Relaxed crystal structures

PbSnO3 (P-31m), relaxed in r2SCAN:
{"group": "P-31m", "cell": {"a": 5.41, "c": 9.353}, "sites": [["Pb", "2e", 0, 0, 0.2402], ["Sn", "2c", "1/3", "2/3", 0], ["O", "6k", 0.36, 0, 0.1201]]}

PbSnO3 (P6322), relaxed in r2SCAN:
{"group": "P6_322", "cell": {"a": 5.43, "c": 13.641}, "sites": [["Pb", "4f", "1/3", "2/3", 0.5858], ["Sn", "2b", 0, 0, 0.25], ["Sn", "2c", "1/3", "2/3", 0.25], ["O", "12i", 0.3049, 0.3335, 0.3323]]}

PbSnO3 (Pnma), relaxed in r2SCAN:
{"group": "Pnma", "cell": {"a": 7.64, "b": 3.266, "c": 11.841}, "sites": [["Pb", "4c", 0.5094, 0.75, 0.1861], ["Sn", "4c", 0.1756, 0.25, 0.0398], ["O", "4c", 1.0035, 0.75, 0.0932], ["O", "4c", 0.3217, 0.75, -0.0106], ["O", "4c", 0.2931, 0.25, 0.1927]]}

PbSnO3 (P-31c), relaxed in r2SCAN:
{"group": "P-31c", "cell": {"a": 5.431, "c": 13.647}, "sites": [["Pb", "4f", "1/3", "2/3", 0.5859], ["Sn", "2a", 0, 0, 0.25], ["Sn", "2c", "1/3", "2/3", 0.25], ["O", "12i", 0.3048, 0.3335, 0.3323]]}
